Relaxed point defects in TlGa3As4 (I-42m)

Each is one defect in a periodic cell, named by the atoms that it adds and removes. Nearby atoms may have rearranged, and its site needn't be the most stable one. Unless it was free, the lattice is the bulk crystal's, which may come from another functional.

One interstitial Ga atom (As24Ga19Tl6, charge +1), loosely relaxed in r2SCAN:
49
Lattice="2.9055 -8.7164 -5.7991 2.9055 8.7164 -5.7991 8.7164 -2.9055 5.7991" pbc="T T T"
Ga 5.832 -2.882 -8.698
Ga 5.811 2.892 -8.685
As 7.18 -1.351 -7.322
As 4.452 1.348 -7.318
As 4.465 -4.335 -7.241
Ga 5.819 0.005 -5.81
Ga 11.609 0.001 -5.773
Tl 2.93 2.926 -5.805
Tl 8.714 2.899 -5.778
Tl 2.936 8.696 -5.77
Ga 5.762 -5.732 -5.749
Tl 2.873 -2.861 -5.71
Tl 8.678 -2.884 -5.749
As 4.461 -7.164 -4.255
As 12.989 -4.469 -4.277
As 7.168 1.35 -4.259
As 4.464 4.511 -4.302
As 7.18 -4.456 -4.224
As 10.263 -1.367 -4.25
As 4.487 -1.345 -4.246
Ga 2.878 -0.037 -2.95
Ga 5.818 2.954 -2.977
Ga 5.828 -8.704 -2.885
Ga 8.718 -5.853 -2.892
Ga 5.805 -2.923 -2.867
Ga 11.65 -2.914 -2.918
Ga 8.717 -0.006 -2.888
Ga 11.631 2.878 -2.873
Ga 8.639 5.711 -2.786
As 4.047 1.76 -1.722
As 10.119 -4.31 -1.572
As 10.072 -10.095 -1.47
As 7.36 -7.358 -1.497
As 4.263 -4.279 -1.51
As 1.554 -1.54 -1.536
As 7.326 -1.524 -1.491
As 10.068 1.542 -1.515
As 7.272 4.204 -1.442
Tl 5.557 0.283 -0.257
Ga 8.782 -2.981 -0.071
Ga 2.93 -2.876 -0.031
Ga 8.717 2.867 0.019
Ga 7.149 -1.344 1.379
As 4.29 -1.509 1.519
As 10.094 -1.548 1.512
As 7.352 1.488 1.537
As 10.072 -7.372 1.557
As 7.367 -4.287 1.551
Ga 8.819 0.044 3.035

One interstitial Ga atom (As24Ga19Tl6, charge +2, atomic moments summing to 0.6 μB), relaxed in r2SCAN:
49
Lattice="2.9055 -8.7164 -5.7991 2.9055 8.7164 -5.7991 8.7164 -2.9055 5.7991" pbc="T T T"
Ga 5.814 -2.912 -8.702
Ga 8.605 -0.004 -8.68
Ga 5.794 2.901 -8.711
As 4.487 -4.423 -7.278
As 7.132 -1.374 -7.299
As 4.455 1.364 -7.338
Ga 5.812 -5.808 -5.779
Tl 2.918 -2.898 -5.772
Tl 8.711 -2.888 -5.794
Ga 5.78 0.004 -5.815
Tl 2.939 2.916 -5.812
Ga 11.62 -0.004 -5.746
Tl 8.603 2.98 -5.716
Tl 2.965 8.585 -5.701
As 4.436 -7.157 -4.279
As 7.168 -4.436 -4.281
As 10.253 -1.37 -4.265
As 4.456 -1.347 -4.267
As 7.138 1.331 -4.26
As 4.463 4.477 -4.287
As 12.926 -4.495 -4.242
Ga 8.724 -8.712 -3.061
Ga 8.73 -5.68 -2.872
Ga 5.817 -2.896 -2.93
Ga 11.616 -2.89 -2.889
Ga 2.904 0 -2.929
Ga 8.729 0.007 -2.923
Ga 5.807 2.917 -2.931
Ga 8.708 5.706 -2.902
As 4.266 -4.254 -1.571
As 7.414 -1.588 -1.572
As 1.546 -1.544 -1.568
As 10.094 1.528 -1.551
As 4.208 1.605 -1.574
As 10.108 -10.106 -1.498
As 7.33 -7.325 -1.503
As 10.108 -4.228 -1.474
As 7.316 4.25 -1.517
Tl 5.823 0.018 -0.255
Ga 2.867 -2.941 -0.092
Ga 8.761 2.922 -0.094
Ga 8.729 -2.89 0.018
As 10.089 -7.348 1.529
As 7.381 -4.272 1.515
As 4.235 -1.563 1.516
As 10.104 -1.531 1.511
As 7.397 1.585 1.55
Ga 8.72 -5.828 2.882
Ga 8.847 0.008 2.93

One interstitial Tl atom (As24Ga18Tl7, charge +3), loosely relaxed in r2SCAN:
49
Lattice="2.9055 -8.7164 -5.7991 2.9055 8.7164 -5.7991 8.7164 -2.9055 5.7991" pbc="T T T"
Tl 5.788 -0.061 -11.523
Ga 5.816 -2.896 -8.654
Ga 5.777 2.872 -8.686
Ga 8.585 -0.007 -8.568
As 4.446 1.356 -7.286
As 7.107 -1.374 -7.211
As 4.571 -4.414 -7.145
Tl 2.938 2.932 -5.804
Tl 8.697 2.921 -5.778
Tl 2.908 -2.917 -5.705
Tl 8.716 -2.87 -5.746
Ga 5.764 0.013 -5.747
Ga 5.837 -5.833 -5.628
As 10.313 -1.369 -4.276
As 7.162 1.365 -4.253
As 4.454 4.532 -4.301
As 4.418 -7.208 -4.226
As 7.257 -4.489 -4.229
As 12.928 -4.479 -4.2
As 4.448 -1.341 -4.2
As 10.568 -6.886 -3.93
Ga 5.79 -3.025 -2.965
Ga 2.77 -0.005 -2.963
Ga 8.807 0.025 -2.971
Ga 5.832 3.005 -2.977
Ga 11.613 2.881 -2.902
Ga 11.608 -2.889 -2.835
Ga 8.707 5.681 -2.791
Ga 8.747 -5.657 -2.682
As 7.559 -1.766 -1.701
As 4.048 1.748 -1.696
As 4.261 -4.307 -1.551
As 10.087 -10.087 -1.497
As 7.363 -7.366 -1.495
As 1.487 -1.526 -1.545
As 10.086 1.533 -1.521
As 7.301 4.233 -1.439
As 10.111 -4.166 -1.34
Tl 5.752 -0.059 -1.293
Ga 2.874 -2.918 -0.146
Ga 8.754 2.905 -0.054
Ga 8.739 -8.723 0.007
Ga 8.708 -2.876 0.167
As 10.054 -1.436 1.545
As 10.07 -7.374 1.555
As 7.33 -4.287 1.567
As 4.038 -1.764 1.723
Tl 5.872 0.028 1.687
Ga 8.893 0.019 3.128

One interstitial Tl atom (As24Ga18Tl7, charge +1), loosely relaxed in r2SCAN:
49
Lattice="2.9055 -8.7164 -5.7991 2.9055 8.7164 -5.7991 8.7164 -2.9055 5.7991" pbc="T T T"
Tl 5.888 -0.028 -11.543
Ga 5.845 -2.878 -8.693
Ga 5.815 2.901 -8.678
As 7.179 -1.343 -7.311
As 4.456 1.351 -7.324
As 4.492 -4.305 -7.205
Ga 5.811 0.006 -5.81
Ga 11.621 -0.001 -5.765
Tl 2.927 2.913 -5.805
Tl 8.723 2.883 -5.791
Ga 5.773 -5.735 -5.743
Tl 2.86 -2.862 -5.7
Tl 8.677 -2.872 -5.739
As 13.014 -4.464 -4.278
As 4.491 -1.359 -4.255
As 10.274 -1.363 -4.251
As 7.163 1.353 -4.272
As 4.451 4.508 -4.315
As 4.471 -7.147 -4.239
As 7.182 -4.458 -4.227
Ga 2.884 -0.079 -2.959
Ga 5.801 2.948 -2.999
Ga 5.814 -8.687 -2.868
Ga 8.711 -5.834 -2.886
Ga 5.796 -2.938 -2.884
Ga 11.665 -2.912 -2.927
Ga 8.718 0.001 -2.911
Ga 11.623 2.852 -2.861
Ga 8.599 5.672 -2.749
As 3.973 1.794 -1.79
As 10.144 -4.321 -1.588
As 7.339 -1.539 -1.571
As 7.378 -7.366 -1.502
As 4.266 -4.277 -1.502
As 1.549 -1.558 -1.541
As 10.057 1.529 -1.505
As 10.087 -10.114 -1.408
As 7.236 4.174 -1.424
Tl 5.521 0.367 -0.331
Ga 8.818 -3.013 -0.091
Ga 2.914 -2.883 -0.034
Ga 8.732 2.886 0.02
Tl 7.12 -1.322 1.363
As 10.138 -1.562 1.523
As 4.209 -1.504 1.529
As 10.074 -7.375 1.567
As 7.368 -4.343 1.557
As 7.372 1.569 1.561
Ga 8.854 0.069 3.092

One interstitial Tl atom (As24Ga18Tl7, charge +2, atomic moments summing to 0.5 μB), loosely relaxed in r2SCAN:
49
Lattice="2.9055 -8.7164 -5.7991 2.9055 8.7164 -5.7991 8.7164 -2.9055 5.7991" pbc="T T T"
Tl 5.77 -0.066 -11.506
Ga 5.792 2.888 -8.688
Ga 5.821 -2.913 -8.637
Ga 8.571 -0.006 -8.55
As 4.452 1.363 -7.291
As 7.097 -1.375 -7.19
As 4.574 -4.434 -7.133
Tl 2.937 2.932 -5.791
Tl 8.692 2.905 -5.79
Ga 5.871 -5.882 -5.677
Tl 2.907 -2.911 -5.743
Tl 8.715 -2.882 -5.73
Ga 5.748 0.011 -5.732
As 10.325 -1.356 -4.292
As 7.161 1.37 -4.254
As 4.467 4.541 -4.305
As 4.431 -7.209 -4.23
As 7.236 -4.51 -4.245
As 12.918 -4.503 -4.183
As 4.426 -1.354 -4.212
As 10.601 -6.863 -3.878
Ga 5.791 -3.004 -2.983
Ga 2.775 -0.005 -2.982
Ga 8.806 0.032 -2.984
Ga 5.833 3.001 -2.98
Ga 11.602 -2.885 -2.834
Ga 8.71 5.662 -2.774
Ga 8.739 -5.644 -2.691
As 7.582 -1.769 -1.793
As 4.025 1.775 -1.792
As 10.099 -10.093 -1.5
As 7.366 -7.36 -1.505
As 4.268 -4.278 -1.548
As 1.496 -1.512 -1.542
As 10.092 1.536 -1.531
As 7.303 4.212 -1.426
As 10.096 -4.157 -1.341
Tl 5.752 -0.045 -1.109
Ga 2.895 -2.881 -0.124
Ga 8.753 -8.713 -0.009
Ga 8.742 2.868 -0.042
Ga 8.656 -2.844 0.109
As 10.077 -7.365 1.548
As 7.323 -4.278 1.549
As 10.033 -1.454 1.517
Tl 5.887 0.021 1.734
As 4.015 -1.786 1.798
Ga 8.715 -5.82 2.889
Ga 8.912 0.002 3.121

As in place of one Tl atom (As25Ga18Tl5, charge +2), relaxed in r2SCAN:
48
Lattice="2.9055 -8.7164 -5.7991 2.9055 8.7164 -5.7991 8.7164 -2.9055 5.7991" pbc="T T T"
Ga 5.882 -2.874 -8.726
Ga 8.706 -0.062 -8.703
Ga 5.735 2.899 -8.714
As 4.456 -4.386 -7.36
As 7.154 -1.357 -7.292
As 4.44 1.357 -7.314
Ga 5.803 -5.797 -5.896
Tl 8.675 -2.956 -5.788
Ga 5.778 0.001 -5.783
Tl 2.915 2.925 -5.8
Tl 8.71 2.888 -5.81
Ga 11.588 -0.013 -5.744
Ga 5.844 5.812 -5.744
As 4.37 -7.233 -4.382
As 13.06 -4.368 -4.373
As 7.102 -4.499 -4.254
As 10.21 -1.378 -4.274
As 7.161 1.353 -4.283
As 4.47 4.446 -4.271
As 4.407 -1.363 -4.248
Ga 8.715 -5.815 -2.918
Ga 5.788 -2.901 -2.902
Ga 11.627 -2.848 -2.921
Ga 8.68 -0.01 -2.908
Ga 2.9 0.059 -2.894
Ga 5.826 2.895 -2.916
Ga 11.55 2.918 -2.892
Ga 8.75 5.739 -2.879
As 7.367 -7.385 -1.564
As 4.233 -4.266 -1.556
As 10.097 -4.269 -1.573
As 7.345 -1.559 -1.534
As 4.292 1.547 -1.526
As 10.063 1.517 -1.538
As 7.341 4.246 -1.517
As 10.175 -10.136 -1.427
As 1.475 -1.462 -1.425
Ga 8.735 2.893 -0.054
Tl 11.61 -5.794 -0.008
Ga 8.743 -2.899 -0.049
As 0.003 0.005 -0.005
Tl 5.863 0.02 0.001
As 10.053 -7.312 1.536
As 7.374 -4.26 1.486
As 10.088 -1.545 1.499
As 4.339 -1.537 1.562
As 7.401 1.559 1.559
Ga 8.801 0.002 2.887

As in place of one Tl atom (As25Ga18Tl5, charge +1, atomic moments summing to 0.6 μB), relaxed in r2SCAN:
48
Lattice="2.9055 -8.7164 -5.7991 2.9055 8.7164 -5.7991 8.7164 -2.9055 5.7991" pbc="T T T"
Ga 5.853 -2.885 -8.713
Ga 8.703 -0.041 -8.708
Ga 5.756 2.895 -8.721
As 4.451 -4.412 -7.348
As 7.163 -1.36 -7.301
As 4.442 1.358 -7.316
Ga 5.791 -5.812 -5.86
Tl 8.691 -2.945 -5.785
Ga 5.792 -0.001 -5.792
Ga 11.593 -0.005 -5.775
Tl 2.909 2.914 -5.791
Ga 5.838 5.797 -5.776
As 4.383 -7.227 -4.353
As 7.122 -4.488 -4.262
As 13.035 -4.4 -4.329
As 4.429 -1.36 -4.258
As 10.231 -1.369 -4.272
As 7.165 1.356 -4.277
As 4.465 4.45 -4.27
Ga 8.716 -5.816 -2.913
Ga 5.799 -2.903 -2.901
Ga 11.625 -2.873 -2.913
Ga 2.904 0.031 -2.895
Ga 8.697 -0.004 -2.902
Ga 5.822 2.902 -2.909
Ga 11.596 2.92 -2.892
Ga 8.736 5.786 -2.897
As 7.358 -7.376 -1.557
As 4.246 -4.277 -1.556
As 10.087 -4.267 -1.554
As 10.11 -10.082 -1.474
As 7.351 -1.553 -1.527
As 1.535 -1.514 -1.46
As 4.28 1.55 -1.526
As 10.077 1.532 -1.534
As 7.354 4.262 -1.527
Tl 5.809 -5.823 -0.015
Tl 11.617 -5.798 -0.006
Ga 8.734 -2.903 -0.031
Tl 5.844 0.02 0.005
Ga 8.737 2.908 -0.041
As 10.057 -7.332 1.523
As 7.37 -4.259 1.505
As 4.298 -1.541 1.534
As 10.075 -1.546 1.52
As 7.392 1.567 1.539
Ga 8.754 0.007 2.895
As 8.714 -2.91 5.775

Ga in place of one As atom (As23Ga19Tl6, charge -2), relaxed in r2SCAN:
48
Lattice="2.9055 -8.7164 -5.7991 2.9055 8.7164 -5.7991 8.7164 -2.9055 5.7991" pbc="T T T"
Ga 5.768 -2.879 -8.735
As 4.458 -4.449 -7.367
As 7.183 -1.389 -7.332
As 4.442 1.372 -7.324
Ga 5.77 -5.851 -5.832
Tl 2.914 -2.947 -5.791
Tl 8.712 -2.908 -5.767
Ga 5.82 -0.012 -5.839
Tl 3.061 -8.56 -5.644
As 7.169 -4.463 -4.286
As 12.964 -4.429 -4.324
As 4.462 -1.362 -4.291
As 10.283 -1.353 -4.267
As 7.19 1.362 -4.312
As 4.438 4.462 -4.286
Ga 4.569 -7.066 -4.176
Ga 5.797 -8.69 -2.934
Ga 2.948 -5.828 -2.944
Ga 8.704 -5.82 -2.897
Ga 5.812 -2.919 -2.903
Ga 11.63 -2.924 -2.899
Ga 2.901 -0.032 -2.901
Ga 8.723 0.008 -2.915
Ga 5.822 2.899 -2.939
As 4.271 1.562 -1.57
As 10.078 -10.118 -1.517
As 7.398 -7.403 -1.511
As 10.077 -4.276 -1.519
As 4.24 -4.238 -1.51
As 1.508 -1.537 -1.523
As 7.355 -1.539 -1.532
As 10.071 1.551 -1.522
As 7.345 4.262 -1.536
Tl 5.834 -5.813 -0.067
Ga 8.767 -8.72 0.002
Ga 2.896 -2.879 -0.017
Ga 8.712 -2.913 -0.012
Tl 5.759 -0.01 0.002
Tl 11.61 -0.025 0.012
Ga 8.697 2.905 -0.005
As 7.347 -4.271 1.513
As 10.051 -1.555 1.539
As 7.333 1.536 1.511
As 10.07 -7.353 1.564
As 4.252 -1.57 1.551
Ga 8.718 -5.799 2.889
Ga 5.813 -2.908 2.888
Ga 8.672 -0.008 2.91

Ga in place of one As atom (As23Ga19Tl6, charge -1, atomic moments summing to 0.6 μB), relaxed in r2SCAN:
48
Lattice="2.9055 -8.7164 -5.7991 2.9055 8.7164 -5.7991 8.7164 -2.9055 5.7991" pbc="T T T"
Ga 5.769 -2.886 -8.737
Ga 8.702 -0.001 -8.66
Ga 5.836 2.877 -8.667
As 4.456 -4.452 -7.368
As 7.166 -1.394 -7.319
As 4.429 1.357 -7.308
Ga 5.787 -5.85 -5.835
Tl 2.921 -2.936 -5.803
Tl 8.738 -2.916 -5.766
Ga 5.808 -0.015 -5.81
Tl 3.047 -8.562 -5.645
As 7.174 -4.456 -4.299
As 12.966 -4.43 -4.327
As 4.453 -1.369 -4.28
As 10.284 -1.354 -4.266
As 7.191 1.36 -4.31
As 4.441 4.463 -4.291
Ga 4.565 -7.067 -4.189
Ga 8.71 -5.818 -2.914
Ga 5.814 -2.921 -2.909
Ga 11.627 -2.935 -2.899
Ga 2.896 -0.022 -2.908
Ga 8.718 0.004 -2.914
Ga 5.822 2.9 -2.948
As 4.274 1.565 -1.582
As 7.346 4.264 -1.551
As 10.075 -10.108 -1.534
As 7.402 -7.392 -1.518
As 10.071 -4.283 -1.524
As 4.25 -4.235 -1.505
As 1.506 -1.529 -1.532
As 7.353 -1.545 -1.538
As 10.071 1.551 -1.536
Tl 5.835 -5.813 -0.052
Ga 8.768 -8.735 0.015
Ga 2.879 -2.871 -0.012
Ga 8.712 -2.913 -0.015
Tl 5.771 0.001 -0.019
Tl 11.595 -0.006 0.018
Ga 8.704 2.908 -0.009
As 7.353 -4.272 1.508
As 10.049 -1.554 1.53
As 4.243 -1.538 1.533
As 7.336 1.539 1.496
As 10.1 -7.368 1.551
Ga 8.725 -5.806 2.895
Ga 5.812 -2.905 2.891
Ga 8.677 -0.002 2.898

Tl in place of one As atom (As23Ga18Tl7, charge -2), relaxed in r2SCAN:
48
Lattice="2.9055 -8.7164 -5.7991 2.9055 8.7164 -5.7991 8.7164 -2.9055 5.7991" pbc="T T T"
Ga 5.753 -2.853 -8.769
Ga 8.799 -0.095 -8.632
Ga 5.746 2.98 -8.638
As 4.441 -4.419 -7.414
As 7.183 -1.432 -7.306
As 4.411 1.365 -7.296
Ga 5.828 -5.795 -5.959
Tl 2.919 -2.947 -5.784
Ga 5.831 -0.013 -5.844
Tl 3.049 -8.564 -5.68
Tl 8.73 -2.924 -5.731
As 12.939 -4.415 -4.352
As 7.163 -4.485 -4.291
As 4.471 -1.357 -4.294
As 10.301 -1.344 -4.258
As 7.208 1.354 -4.325
As 4.431 4.469 -4.29
Tl 4.658 -6.989 -4.06
Ga 5.844 2.906 -2.971
Ga 8.701 -5.842 -2.901
Ga 5.807 -2.923 -2.908
Ga 11.622 -2.934 -2.9
Ga 2.889 -0.041 -2.916
Ga 8.731 0.007 -2.912
As 4.305 1.549 -1.622
As 10.064 -10.132 -1.533
As 7.429 -7.417 -1.475
As 10.073 -4.293 -1.521
As 4.239 -4.209 -1.473
As 1.498 -1.539 -1.545
As 7.342 -1.532 -1.538
As 10.072 1.554 -1.519
As 7.34 4.272 -1.545
Tl 5.841 -5.817 -0.079
Ga 8.796 -8.737 0.018
Ga 2.869 -2.856 -0.012
Ga 8.708 -2.912 -0.03
Tl 5.744 -0.014 0.008
Tl 11.583 -0.029 0.034
Ga 8.68 2.904 -0.016
As 7.353 -4.268 1.494
As 4.269 -1.611 1.547
As 10.023 -1.566 1.547
As 7.326 1.532 1.498
As 10.045 -7.327 1.568
Ga 8.7 -5.785 2.881
Ga 5.826 -2.927 2.873
Ga 8.647 -0.015 2.906

Tl in place of one As atom (As23Ga18Tl7, charge -1, atomic moments summing to 0.6 μB), relaxed in r2SCAN:
48
Lattice="2.9055 -8.7164 -5.7991 2.9055 8.7164 -5.7991 8.7164 -2.9055 5.7991" pbc="T T T"
Ga 5.754 -2.869 -8.777
Ga 8.794 -0.13 -8.53
Ga 5.714 2.96 -8.531
As 4.442 -4.429 -7.413
As 7.154 -1.441 -7.285
As 4.383 1.34 -7.267
Ga 5.867 -5.788 -5.976
Tl 2.928 -2.935 -5.804
Ga 5.819 -0.012 -5.81
Tl 3.031 -8.564 -5.687
Tl 8.765 -2.924 -5.735
As 12.946 -4.42 -4.353
As 7.172 -4.469 -4.309
As 4.458 -1.363 -4.285
As 10.304 -1.341 -4.255
As 7.209 1.353 -4.318
As 4.438 4.469 -4.296
Tl 4.657 -6.977 -4.081
Ga 5.846 2.91 -2.976
Ga 8.706 -5.835 -2.925
Ga 5.807 -2.925 -2.922
Ga 11.617 -2.948 -2.909
Ga 2.879 -0.037 -2.923
Ga 8.725 0.001 -2.909
As 10.06 -10.12 -1.55
As 4.311 1.545 -1.64
As 7.345 4.277 -1.56
As 7.427 -7.397 -1.481
As 10.066 -4.299 -1.527
As 4.254 -4.212 -1.466
As 1.489 -1.534 -1.549
As 7.339 -1.545 -1.544
As 10.071 1.555 -1.534
Tl 5.842 -5.814 -0.051
Ga 8.797 -8.75 0.02
Ga 2.851 -2.85 -0.017
Ga 8.705 -2.918 -0.034
Tl 5.766 0.001 -0.018
Tl 11.562 -0.004 0.045
Ga 8.689 2.911 -0.025
As 7.358 -4.268 1.501
As 4.243 -1.558 1.524
As 10.021 -1.568 1.537
As 7.334 1.537 1.485
As 10.091 -7.357 1.551
Ga 8.717 -5.802 2.881
Ga 5.815 -2.91 2.871
Ga 8.655 -0.012 2.891

As in place of one Ga atom (As65Ga47Tl16, charge +2), relaxed in r2SCAN:
128
Lattice="0 -11.6218 -11.5982 -11.6218 0 -11.5982 11.6218 0 -11.5982" pbc="T T T"
As -1.384 -10.235 -30.515
As 0.002 -11.619 -28.993
As -4.479 -10.249 -27.467
As 1.392 -10.225 -27.475
As -1.371 -7.143 -27.468
Ga -2.93 -11.556 -26.077
Ga -0.063 -8.691 -26.079
As -7.379 -10.061 -24.721
As -1.562 -10.057 -24.697
As 4.237 -10.06 -24.735
As -4.257 -7.363 -24.722
As 1.561 -7.386 -24.738
As -1.56 -4.243 -24.721
Tl -5.81 -11.604 -23.224
Tl -0.001 -11.619 -23.195
Ga -8.708 -8.705 -23.177
Ga -2.921 -8.699 -23.168
Ga 2.899 -8.721 -23.174
Ga 8.721 -8.719 -23.176
Tl -0.015 -5.81 -23.223
Ga -2.913 -2.912 -23.176
Ga 2.903 -2.902 -23.178
As -10.087 -10.084 -21.685
As -4.268 -10.081 -21.669
As 1.541 -10.078 -21.666
As 7.361 -10.079 -21.661
As -1.538 -7.351 -21.668
As -7.35 -7.345 -21.669
As 4.27 -7.35 -21.678
As -4.273 -4.27 -21.668
As 1.541 -4.262 -21.664
As -1.534 -1.532 -21.683
Ga -8.687 -11.562 -20.311
Ga -2.902 -11.617 -20.293
Ga -11.565 -8.684 -20.311
Ga -5.799 -8.701 -20.306
Ga -0.003 -8.718 -20.293
Ga 5.802 -8.722 -20.297
Ga -2.917 -5.821 -20.305
Ga 2.898 -5.818 -20.297
Ga -0.058 -2.932 -20.309
Ga -2.933 -0.058 -20.306
As -7.124 -10.274 -18.921
As -1.342 -10.278 -18.924
As 4.459 -10.273 -18.926
As -4.463 -7.156 -18.917
As 1.349 -7.163 -18.925
As -10.277 -7.122 -18.92
As 7.15 -7.15 -18.938
As -7.157 -4.462 -18.918
As -1.345 -4.494 -18.92
As 4.472 -4.469 -18.94
As 1.387 -1.384 -18.918
As -4.495 -1.347 -18.916
Tl -8.66 -8.658 -17.49
Tl -2.96 -2.961 -17.483
Ga 0 -11.621 -17.375
Ga 5.783 -11.62 -17.375
Tl -2.899 -8.719 -17.431
Tl 2.899 -8.723 -17.418
Tl 8.661 -8.662 -17.353
Ga -5.811 -5.81 -17.377
Ga 0.003 -5.836 -17.375
Ga 5.811 -5.809 -17.368
Tl 2.962 -2.957 -17.353
As -4.437 -10.251 -15.87
As 1.362 -10.257 -15.869
As -7.174 -7.172 -15.856
As -1.367 -7.182 -15.869
As 4.439 -7.178 -15.876
As 1.368 -4.47 -15.87
As -10.255 -4.435 -15.87
As -4.449 -4.447 -15.854
As 7.179 -4.437 -15.876
As -7.186 -1.367 -15.87
As -1.393 -1.387 -15.875
As 4.475 -1.365 -15.869
Ga 2.901 -11.619 -14.498
Ga -5.803 -8.722 -14.497
Ga 0.001 -8.719 -14.498
Ga 5.794 -8.7 -14.482
Ga -8.725 -5.802 -14.497
Ga -2.897 -5.816 -14.494
Ga 2.916 -5.821 -14.483
Ga 8.702 -5.794 -14.483
Ga -5.82 -2.896 -14.497
Ga 0.062 -2.921 -14.481
Ga 5.824 -2.914 -14.483
Ga 2.928 -0.055 -14.48
As -1.564 -10.057 -13.125
As -4.25 -7.369 -13.12
As 1.559 -7.375 -13.125
As -7.37 -4.252 -13.12
As 4.255 -4.254 -13.123
As -1.56 -4.231 -13.138
As -10.057 -1.564 -13.127
As -4.235 -1.559 -13.14
As 1.563 -1.556 -13.101
As 7.379 -1.558 -13.124
Tl 0.002 -11.62 -11.654
Tl -5.81 -5.811 -11.626
Tl 0.015 -5.807 -11.626
Tl 5.811 -5.807 -11.619
Ga -2.898 -2.897 -11.577
Ga 2.92 -2.916 -11.571
Tl 5.813 -0.013 -11.622
As -1.541 -7.354 -10.067
As -4.27 -4.268 -10.081
As 1.537 -4.263 -10.072
As -7.359 -1.538 -10.067
As -1.542 -1.537 -10.069
As 4.268 -1.535 -10.07
Ga -2.9 -5.801 -8.7
Ga 2.917 -5.794 -8.709
Ga -5.803 -2.896 -8.7
Ga 0.001 -2.898 -8.696
Ga 5.799 -2.914 -8.706
Ga 2.901 0 -8.695
As -1.349 -4.456 -7.329
As -4.458 -1.346 -7.328
As 1.342 -1.341 -7.325
Ga -0.003 -5.781 -5.777
Tl -2.899 -2.897 -5.819
Tl 2.9 -2.901 -5.834
Ga -5.782 0.001 -5.776
As -1.363 -1.361 -4.271
Ga -0.002 -2.9 -2.9
Ga -2.902 0.001 -2.9
